Relaxed structures from a DFT study of gaseous BH(OtBu); name: (tert-butoxo)hydridoboron

They can include metastable forms and fragments. An ion may have rearranged or come apart. Learned potentials proposed many of the starting structures.

The neutral form of BH(OtBu) (1 B, 4 C, 10 H and 1 O atoms, doublet), relaxed in ωB97X-D3(BJ):
16
pbc="F F F"
B 0.927 -0.707 2.093
H 0.884 -0.813 3.294
C -1.422 0.765 -0.3
C -0.1 0.055 -0.029
C 1.089 0.914 -0.449
C -0.062 -1.32 -0.689
O -0.056 -0.122 1.422
H -1.545 0.944 -1.379
H -1.453 1.733 0.222
H -2.266 0.154 0.053
H 1.057 1.104 -1.533
H 2.035 0.404 -0.211
H 1.069 1.882 0.075
H -0.14 -1.219 -1.783
H 0.882 -1.835 -0.451
H -0.899 -1.94 -0.335

The cation of BH(OtBu) (1 B, 4 C, 10 H and 1 O atoms, charge +1, singlet), relaxed in ωB97X-D3(BJ):
16
pbc="F F F"
B 0.383 -0.481 2.558
H 0.555 -0.696 3.7
C -1.383 0.708 -0.227
C -0.032 0.039 -0.209
C 1.131 0.933 -0.559
C 0.012 -1.339 -0.819
O 0.205 -0.26 1.383
H -1.615 0.942 -1.278
H -1.379 1.651 0.337
H -2.172 0.042 0.152
H 1.039 1.18 -1.629
H 2.094 0.425 -0.411
H 1.107 1.874 0.008
H -0.142 -1.218 -1.903
H 0.988 -1.821 -0.668
H -0.793 -1.981 -0.433

The anion of BH(OtBu) (1 B, 4 C, 10 H and 1 O atoms, charge -1, singlet), relaxed in ωB97X-D3(BJ):
16
pbc="F F F"
B 1.07 -0.754 2.057
H 0.733 -0.718 3.262
C -1.42 0.755 -0.266
C -0.088 0.044 -0.001
C 1.084 0.911 -0.471
C -0.058 -1.314 -0.707
O -0.029 -0.139 1.42
H -1.565 0.944 -1.344
H -1.446 1.718 0.27
H -2.256 0.138 0.102
H 1.055 1.059 -1.565
H 2.022 0.413 -0.178
H 1.048 1.896 0.024
H -0.1 -1.191 -1.804
H 0.866 -1.836 -0.416
H -0.916 -1.928 -0.383
